Relaxed structures from a DFT study of the 180° domain wall on (11-20) in R3c LiNb0.864Ta0.136O3

They can include metastable forms and reference structures, such as a clean host or a free molecule. Learned potentials proposed many of the starting structures, and made any amorphous part.

The alloy with the wall at one place (Li44Nb38O132Ta6), relaxed in r2SCAN+rVV10:
220
Lattice="9.218 2.9538 0 -9.218 5.9076 0 4.6028 1.4797 28.1064" pbc="T T T"
O -1.555 2.263 0.3
O 3.06 4.895 0.349
O -6.174 5.221 0.3
O -1.559 7.855 0.341
O 3.149 2.048 0.624
O -1.463 5.006 0.625
Nb -0.506 6.498 1.238
Nb -2.825 3.531 1.287
Nb 4.113 3.522 1.268
Li 0.185 3.572 1.319
Li 7.062 3.59 1.299
Nb -7.423 6.475 1.29
Li -4.423 6.524 1.325
Li 2.469 6.541 1.306
O 5.472 4.99 1.957
O 0.856 7.943 1.96
O 5.452 2.278 2.212
O 0.839 5.231 2.212
O 0.878 1.935 2.264
O -3.732 4.89 2.259
O -1.422 3.4 2.822
O -6.034 6.353 2.825
O 3.182 3.76 2.93
O -1.431 6.719 2.93
O 7.77 3.508 3.174
O 3.173 6.465 3.174
Nb -0.525 2.06 3.825
Li 2.484 2.08 3.816
Nb -5.133 5.014 3.836
Li -2.126 5.031 3.817
Nb 1.776 5.008 3.835
Li 4.773 4.992 3.844
Li 0.179 7.945 3.839
Ta -2.8 7.953 3.844
O 0.882 3.494 4.5
O -3.728 6.442 4.498
O 0.875 0.771 4.732
O -3.728 3.727 4.734
O 5.505 3.39 4.847
O 0.896 6.352 4.84
O 3.195 4.886 5.406
O -1.419 7.832 5.403
O -1.413 2.263 5.473
O -6.028 5.214 5.479
O 3.183 2.019 5.718
O -1.417 4.974 5.723
Nb 1.763 0.586 6.386
Nb -2.842 3.535 6.39
Li 0.167 3.538 6.394
Nb 4.074 3.535 6.373
Li 7.072 3.548 6.384
Li -4.444 6.489 6.383
Nb -0.527 6.481 6.393
Li 2.469 6.494 6.386
O 5.503 4.971 7.056
O 0.887 7.929 7.056
O 5.489 2.245 7.306
O 0.883 5.209 7.303
O 0.888 1.924 7.374
O -3.713 4.878 7.376
O -1.41 3.396 7.95
O -6.023 6.355 7.949
O 3.197 3.731 8.036
O -1.416 6.685 8.043
O 7.796 3.491 8.284
O 3.193 6.447 8.276
Nb -0.534 2.055 8.944
Li 2.483 2.061 8.949
Nb 6.377 2.052 8.943
Nb -5.151 5.015 8.938
Li -2.132 5.011 8.941
Li 4.77 5.013 8.938
Nb 1.775 5.008 8.956
Li 0.179 7.97 8.953
O 0.884 3.491 9.61
O -3.72 6.444 9.611
O 10.109 3.733 9.849
O 5.502 6.683 9.849
O 5.493 3.395 9.948
O 0.888 6.349 9.94
O 3.194 4.875 10.51
O -1.414 7.832 10.516
O 7.793 5.204 10.592
O 3.189 8.154 10.585
O 3.196 2.016 10.841
O -1.418 4.972 10.841
Li 0.164 3.543 11.507
Ta 4.101 3.539 11.498
Li 7.104 3.537 11.499
Nb 10.995 3.545 11.509
Li -4.462 6.497 11.503
Nb -0.536 6.498 11.504
Li 2.474 6.492 11.5
Nb 6.384 6.492 11.495
O 5.486 4.972 12.164
O 0.881 7.928 12.162
O 5.49 2.268 12.417
O 0.882 5.213 12.415
O 0.886 1.929 12.484
O -3.725 4.88 12.491
O -6.02 6.344 13.048
O -1.412 3.393 13.052
O 3.183 3.732 13.158
O -1.43 6.683 13.157
O 7.793 3.492 13.39
O 3.183 6.445 13.393
Li 2.47 2.039 14.045
Li -2.128 4.989 14.047
Nb 1.794 4.994 14.045
Nb 6.388 2.058 14.07
Li 4.785 5.031 14.082
Nb 8.688 5.005 14.057
Li 0.195 7.989 14.059
Ta 4.105 7.955 14.051
O 0.866 3.509 14.72
O -3.753 6.462 14.718
O 10.094 3.758 14.96
O 5.481 6.718 14.962
O 5.49 3.398 15.07
O 0.884 6.35 15.065
O 3.183 4.892 15.634
O -1.433 7.842 15.628
O 7.751 5.228 15.68
O 3.146 8.187 15.682
O 3.16 2.039 15.936
O -1.446 4.985 15.929
Nb 4.084 3.529 16.612
Li 0.153 3.579 16.587
Li 7.083 3.573 16.567
Li -4.465 6.544 16.597
Nb -0.492 6.472 16.569
Li 2.512 6.528 16.566
Nb 1.802 9.435 16.629
Nb 6.404 6.497 16.651
O 5.453 5.004 17.265
O 0.84 7.957 17.266
O 9.967 4.895 17.548
O 5.356 7.852 17.549
O 5.346 2.268 17.595
O 0.74 5.212 17.593
O 3.056 3.709 18.237
O 7.681 6.335 18.182
O -1.539 6.653 18.219
O 3.073 9.29 18.187
O 7.579 3.597 18.514
O 2.965 6.554 18.524
Nb -2.588 7.993 19.128
Li 3.671 2.062 19.186
Li -0.974 5.016 19.182
Li 5.936 5.02 19.216
Ta 1.976 5.063 19.154
Nb 8.929 5.058 19.174
Li 1.316 7.979 19.217
Nb 4.302 8.021 19.183
O 0.659 3.606 19.839
O -3.955 6.559 19.837
O 5.279 3.367 20.1
O 0.667 6.312 20.105
O 9.851 3.708 20.154
O 5.242 6.663 20.154
O 7.544 5.203 20.711
O 2.932 8.154 20.722
O 2.943 4.837 20.821
O -1.665 7.798 20.804
O -1.665 5.086 21.048
O 2.95 2.13 21.052
Li 1.353 3.6 21.734
Nb 4.335 3.616 21.711
Li 8.233 3.569 21.706
Li 3.628 6.517 21.708
Li -3.266 6.559 21.724
Nb 6.642 6.553 21.71
Nb 2.037 9.509 21.722
Nb -0.288 6.564 21.752
O 5.241 5.104 22.398
O 0.634 8.057 22.397
O 9.851 4.865 22.622
O 5.237 7.817 22.629
O 5.222 2.247 22.723
O 0.61 5.198 22.72
O 2.911 3.718 23.28
O -1.694 6.679 23.268
O 7.542 6.341 23.365
O 2.934 9.297 23.37
O 7.549 3.629 23.604
O 2.934 6.578 23.606
Li 3.634 2.125 24.255
Ta 6.6 2.134 24.262
Li 5.937 5.05 24.294
Li -0.968 5.082 24.269
Nb 2.026 5.071 24.261
Nb 8.936 5.07 24.267
Li 1.33 7.997 24.295
Nb 4.339 8.019 24.281
O 0.635 3.608 24.937
O -3.962 6.566 24.937
O 5.254 3.364 25.182
O 0.635 6.316 25.187
O 9.847 3.728 25.278
O 5.235 6.682 25.282
O 7.547 5.19 25.845
O 2.936 8.149 25.843
O 2.973 4.839 25.899
O -1.644 7.794 25.893
O 12.182 5.09 26.155
O 7.557 8.035 26.16
Li 1.31 3.543 26.805
Li 8.215 3.546 26.779
Nb 11.215 3.598 26.812
Li -3.253 6.49 26.811
Nb -0.312 6.548 26.841
Li 3.631 6.506 26.78
Nb 6.627 6.534 26.835
Ta 4.285 3.58 26.858
O 5.269 5.081 27.475
O 0.661 8.032 27.479
O 5.359 2.232 27.767
O 9.983 4.862 27.808
O 0.749 5.184 27.766
O 5.368 7.817 27.816
